Relaxed structures: amorphous Fe46Co22B17Ta15

A learned potential made each cell by melting and quenching, and DFT then relaxed it at 0 K.

A cell of the glass, with its volume free (17 B, 22 Co, 46 Fe and 15 Ta atoms), relaxed in r2SCAN:
100
Lattice="10.4606 0 0 0 10.4606 0 0 0 10.4606" pbc="T T T"
Ta 9.65 3.724 0.068
Ta 2.966 3.86 0.06
Fe 7.202 2.689 0.226
Ta 5.84 0.018 0.298
Fe 0.962 5.876 0.272
Fe 8.05 5.883 0.337
Co 4.005 6.403 0.643
Fe 3.8 1.448 0.914
Fe 2.096 7.993 0.871
Fe 7.621 8.734 0.939
B 4.98 3.148 1.111
B 5.132 8.233 1.068
Co 9.832 0.976 1.22
Fe 9.683 7.41 1.178
Co 1.291 2.133 1.448
B 0.991 4.092 1.579
Co 3.766 9.532 1.653
Fe 6.31 6.624 1.755
Co 0.842 9.735 1.868
Fe 7.757 0.906 2.158
Fe 7.248 4.2 2.201
Fe 4.809 4.837 2.229
Fe 2.314 5.565 2.196
Co 5.741 2.113 2.535
Fe 10.057 5.332 2.561
B 4.785 0.416 2.705
Fe 9.365 2.954 2.748
Fe 3.362 2.999 2.751
Co 4.013 7.346 2.797
Fe 2.515 0.577 2.865
Fe 0.891 7.427 2.855
B 2.501 8.766 2.969
Ta 6.179 8.897 3.092
Ta 9.16 9.378 3.205
Fe 8.161 6.64 3.41
Fe 0.227 1.16 3.647
B 7.384 2.498 3.621
Fe 1.237 3.622 3.669
B 1.179 5.718 4.057
Co 5.646 6.231 4.136
Fe 3.358 5.054 4.151
Co 3.995 9.491 4.232
Co 4.142 1.419 4.387
B 2.11 1.923 4.373
Fe 1.215 9.509 4.36
Fe 6.472 0.636 4.52
Co 7.951 4.283 4.462
Ta 5.425 3.562 4.624
Fe 10.149 7.479 4.894
Co 8.717 1.74 4.962
Fe 10.096 4.737 5.03
Ta 2.609 7.321 4.986
Fe 7.899 8.301 5.289
Fe 3.145 3.075 5.734
Fe 9.83 10.196 5.699
Co 2.254 0.549 5.857
Co 1.762 4.911 5.949
Ta 5.437 8.123 5.978
Fe 6.635 5.4 6.082
B 3.339 9.262 6.089
Ta 0.498 2.379 6.196
Fe 6.978 2.588 6.313
B 8.709 3.759 6.347
Fe 4.096 5.518 6.367
Co 8.805 6.063 6.425
Fe 4.898 0.783 6.54
Fe 1.25 8.793 6.627
Co 0.495 6.659 6.906
Ta 7.551 10.324 6.912
Co 10.27 4.325 7.633
B 5.663 6.147 7.649
Fe 7.384 7.486 7.576
Fe 3.547 7.687 7.623
Co 8.887 2.174 7.748
Ta 5.035 3.563 7.767
Fe 9.409 8.627 7.839
Fe 0.341 0.138 7.943
B 2.08 1.36 7.864
Fe 2.411 3.391 7.938
Fe 2.953 9.988 7.927
Fe 1.982 5.695 8.26
Co 5.497 9.613 8.251
Ta 7.658 4.541 8.39
Fe 6.487 1.664 8.59
Co 4.195 5.596 8.841
Co 3.952 1.368 8.89
Fe 1.383 8.142 8.905
Fe 9.741 6.306 8.969
Co 0.594 2.26 9.128
B 7.392 9.157 9.084
B 0.976 4.295 9.238
Ta 8.657 0.583 9.627
B 2.846 6.91 9.629
Ta 6.002 7.32 9.625
B 8.423 7.79 9.692
Fe 3.831 8.817 9.831
B 5.128 2.47 10.034
Ta 1.868 0.298 10.177
Fe 10.201 9.139 10.207
Fe 5.834 4.675 10.406

A cell of the glass, with its volume free (17 B, 22 Co, 46 Fe and 15 Ta atoms), relaxed in r2SCAN:
100
Lattice="10.464 0 0 0 10.464 0 0 0 10.464" pbc="T T T"
Co 1.468 3.871 0.144
B 1.519 0.224 0.246
Fe 1.585 7.18 0.18
B 8.407 6.027 0.322
Ta 8.236 8.518 0.538
Co 7.962 2.312 0.727
Co 3.552 2.897 0.903
Fe 5.713 9.251 0.883
Fe 10.377 5.74 1.043
Fe 6.49 6.621 1.116
Fe 10.002 0.136 1.238
B 10.353 8.047 1.293
Co 1.556 1.7 1.697
Fe 1.604 9.153 1.653
Ta 3.747 0.393 1.845
Fe 5.088 4.719 1.847
Fe 5.882 2.408 1.892
Ta 10.094 3.166 1.91
Fe 7.919 4.584 2.037
Fe 7.337 0.328 2.115
Ta 3.894 7.446 2.088
Ta 2.198 4.894 2.421
Fe 8.745 6.809 2.483
B 7.869 2.459 2.765
Co 0.938 7.302 2.929
Fe 6.846 8.451 2.854
Fe 9.497 9.022 3.09
B 5.052 9.329 3.082
Fe 3.758 2.969 3.208
Fe 6.423 6.13 3.401
Co 1.355 10.458 3.525
Fe 10.38 5.149 3.583
Co 6.353 3.778 3.83
Ta 9.612 1.05 3.891
Co 4.812 1.067 3.974
Fe 3.173 9.094 3.977
B 7.9 9.97 3.991
Fe 4.274 5.187 4.147
Co 8.833 3.42 4.231
Fe 1.812 2.089 4.314
B 9.72 7.142 4.348
Fe 7.103 1.575 4.562
Fe 2.574 6.764 4.57
Fe 8.171 5.599 4.842
Fe 7.94 8.006 4.888
Fe 6.129 9.932 4.876
Ta 5.115 7.622 4.973
B 0.597 6.383 5.11
Ta 0.792 8.75 5.348
B 10.407 2.756 5.477
Ta 1.938 4.34 5.603
Fe 3.203 0.306 5.673
Ta 4.578 2.974 5.728
B 7.286 3.602 5.664
Fe 10.003 4.693 5.972
Fe 6.026 5.284 5.973
Fe 8.711 9.982 5.978
Fe 0.45 0.836 6.185
Co 8.546 2.196 6.387
B 1.596 6.688 6.546
Fe 3.723 5.838 6.601
Fe 3.058 8.408 6.561
B 6.692 8.867 6.607
B 5.009 9.446 6.593
Fe 9.678 7.048 6.675
Co 2.353 2.08 6.978
Co 7.301 7.008 7.002
Ta 6.654 0.652 7.315
B 10.206 9.094 7.48
Co 10.405 2.997 7.614
Fe 6.398 3.242 7.566
Fe 5.08 7.62 7.666
Ta 8.328 4.849 7.756
B 0.962 7.845 7.781
Fe 1.689 9.99 7.903
Co 4.04 10.385 7.981
Fe 9.52 0.515 8.148
Co 4.568 2.041 8.055
Fe 3.182 3.949 8.234
Co 8.287 8.926 8.21
B 0.96 1.385 8.27
Fe 5.362 5.322 8.398
Ta 0.913 5.351 8.46
Co 2.823 7.06 8.506
B 1.468 2.98 8.814
Fe 8.192 2.425 8.886
Co 6.086 9.224 9.004
Fe 9.572 6.983 9.175
Fe 7.06 6.888 9.304
Fe 2.721 1.488 9.622
Fe 0.213 9.162 9.74
Co 7.928 0.293 9.947
Fe 5.209 3.251 9.876
Co 0.034 1.823 10.045
Co 9.46 4.159 10.005
Ta 3.289 9.22 9.993
Co 4.84 7.289 10.092
Fe 5.564 0.913 10.225
Fe 7.063 4.535 10.172
Ta 3.518 5.347 10.342

A cell of the glass, with its volume free (17 B, 22 Co, 46 Fe and 15 Ta atoms), relaxed in r2SCAN:
100
Lattice="10.4568 0 0 0 10.4568 0 0 0 10.4568" pbc="T T T"
Co 6.951 0.462 0.004
Fe 0.571 5.355 0.072
Fe 4.995 5.147 0.213
Fe 9.38 9.458 0.369
Co 4.602 0.893 0.461
B 8.721 1.145 0.483
Fe 1.008 7.702 0.491
B 1.031 9.817 0.467
Co 5.897 2.969 0.563
Co 4.807 7.545 0.63
Fe 3.423 2.89 1.007
Fe 2.946 5.531 1.305
Ta 7.174 8.592 1.288
Fe 0.019 0.951 1.498
Co 1.114 3.499 1.524
Fe 9.274 6.943 1.502
Co 2.391 0.361 1.582
Fe 7.932 2.62 1.639
Fe 9.473 4.544 2.081
Fe 4.748 9.731 2.066
B 4.839 6.201 2.201
Fe 7.037 6.007 2.259
Ta 2.913 8.054 2.258
Fe 8.352 0.22 2.418
Co 0.302 9.062 2.415
Fe 5.085 4.104 2.453
Fe 6.125 1.361 2.749
Ta 1.04 6.088 2.937
Fe 3.8 1.605 3
Fe 1.466 1.885 3.288
Fe 9.696 2.551 3.344
Co 2.753 3.82 3.278
B 6.545 9.637 3.256
Fe 5.554 7.742 3.503
B 7.919 1.659 3.823
B 0.642 4.019 3.796
Fe 3.577 5.949 3.814
Ta 8.414 8.277 3.801
Fe 2.23 10.019 3.829
Co 9.21 5.798 3.94
Ta 7.345 3.904 4.012
B 5.612 5.539 4.009
Fe 4.912 0.004 4.412
Ta 10.079 0.201 4.526
Co 0.342 7.934 4.654
Fe 3.61 8.412 4.812
Ta 4.789 3.263 4.934
Co 7.447 10.442 4.855
Fe 7.143 6.576 5.038
B 6.618 1.819 5.11
Fe 2.572 1.315 5.429
Co 0.468 2.779 5.462
Fe 8.744 2.135 5.643
Fe 2.49 4.316 5.561
Fe 0.318 5.324 5.72
B 9.206 6.874 5.657
Co 4.644 6.46 5.792
Fe 2.133 6.868 5.757
Fe 8.684 4.527 6.093
Fe 1.548 9.378 6.179
B 3.797 9.974 6.177
Ta 5.974 8.745 6.331
Co 8.739 8.814 6.332
Co 6.243 4.972 6.362
Co 5.13 1.062 6.466
B 3.67 2.44 6.761
Fe 0.327 0.853 7.027
Co 6.819 2.887 6.972
Co 0.108 7.285 7.149
Ta 7.673 0.571 7.356
Fe 4.122 4.396 7.446
B 3.321 6.325 7.364
Fe 1.839 2.882 7.501
Fe 3.522 8.373 7.539
Ta 7.816 6.63 7.58
Co 2.896 0.439 7.722
Fe 9.636 2.785 7.842
Co 1.67 5.354 7.866
B 8 4.221 8.036
Fe 5.125 6.524 8.277
Fe 9.847 5.17 8.362
Co 5.317 10.252 8.5
Ta 0.577 9.233 8.643
Fe 6.142 4.468 8.799
Ta 4.58 2.295 8.873
Fe 7.466 9.002 8.926
B 0.721 3.726 9.044
B 0.747 6.832 9.013
B 5.139 8.339 9.053
Co 9.422 0.699 9.162
Fe 7.583 2.478 9.352
Fe 2.9 6.797 9.534
Fe 9.27 7.318 9.617
Ta 1.563 1.537 9.739
Fe 2.686 4.139 9.671
Fe 6.721 6.926 9.956
Ta 3.177 9.473 9.987
Ta 8.103 4.94 10.369
B 5.493 9.446 10.386
Fe 9.806 2.974 10.451

A cell of the glass, with its volume free (17 B, 22 Co, 46 Fe and 15 Ta atoms), relaxed in r2SCAN:
100
Lattice="10.437 0 0 0 10.437 0 0 0 10.437" pbc="T T T"
B 4.383 3.322 0.01
Fe 4.621 5.485 0.091
Fe 3.021 1.562 0.19
Fe 2.528 4.383 0.278
Fe 9.526 1.274 0.546
Co 5.06 0.063 0.738
Co 9.125 6.595 0.686
Co 9.545 9.155 0.731
Fe 2.414 7.08 0.789
B 5.056 2.008 0.958
Fe 7.268 2.587 1.048
Fe 7.167 4.934 0.997
Co 2.637 9.365 1.116
Fe 9.4 4.012 1.2
B 0.336 7.716 1.158
Fe 4.687 7.73 1.18
Co 7.564 0.313 1.497
Co 5.259 3.848 1.72
Co 7.139 7.174 1.811
Fe 1.021 0.603 1.994
Ta 1.191 3.026 2.001
B 7.9 8.952 2.065
Co 3.195 5.443 2.247
Ta 0.678 5.802 2.291
B 9.426 10.207 2.381
Fe 3.608 2.26 2.594
Fe 5.936 1.346 2.849
Fe 1.033 8.759 2.782
Fe 9.343 7.862 2.92
Co 3.429 10.378 2.977
Ta 5.463 6.073 3.095
Ta 5.632 9.15 3.131
Ta 8.821 1.965 3.21
Ta 8.285 5.166 3.337
B 4.079 4.129 3.386
Ta 2.993 7.577 3.737
Fe 8.002 9.931 3.913
Fe 10.294 3.859 3.971
Fe 5.94 3.431 4.101
Fe 1.699 1.85 4.241
Co 2.008 4.643 4.348
Fe 7.387 7.393 4.337
Fe 10.374 10.372 4.303
B 2.058 10.031 4.35
B 3.727 3.063 4.649
Fe 10.356 6.521 4.574
Fe 4.404 1.103 4.965
Co 6.975 1.508 5.056
Fe 4.049 5.191 5.226
Co 5.196 7.41 5.366
Co 8.056 3.69 5.529
Fe 6.448 5.359 5.512
B 1.744 6.333 5.466
Co 1.306 8.529 5.488
Co 6.542 9.308 5.633
Fe 9.885 2.197 5.716
B 1.095 3.404 5.678
Fe 3.779 9.412 5.688
B 8.415 5.963 5.757
Ta 9.159 8.316 5.786
Fe 8.683 0.304 6.144
Fe 2.842 2.706 6.43
Fe 10.182 4.97 6.35
Ta 1.437 0.527 6.532
Fe 3.222 7.206 6.531
Ta 5.346 3.105 6.691
Co 7.116 7.205 6.94
Fe 5.855 0.524 7.022
Fe 2.243 4.965 7.048
Fe 0.846 7.029 7.295
B 9.217 3.364 7.37
Fe 7.563 2.173 7.463
Co 0.74 3.104 7.674
Fe 7.853 4.898 7.728
Fe 5.193 8.518 7.709
Co 10.317 9.315 7.695
Ta 5.015 5.771 7.769
Co 2.352 8.861 7.821
Fe 7.656 9.574 7.916
Fe 3.67 0.622 8.007
Fe 9.686 1.199 8.247
B 2.1 1.856 8.459
Ta 8.944 7.336 8.647
Fe 3.402 3.553 8.681
Co 2.806 6.42 8.979
B 5.575 10.248 9.007
Co 5.258 1.825 9.28
Fe 6.28 3.888 9.329
Ta 0.453 5.18 9.28
Fe 8.842 3.209 9.447
B 9.125 9.86 9.403
Fe 7.418 0.949 9.535
B 4.841 7.342 9.515
Co 6.745 6.428 9.608
Fe 0.82 7.871 9.648
Fe 3.826 9.117 9.619
Ta 1.185 10.402 9.643
B 8.507 5.236 9.761
Fe 0.85 2.621 10.003
Ta 6.851 8.786 10.339
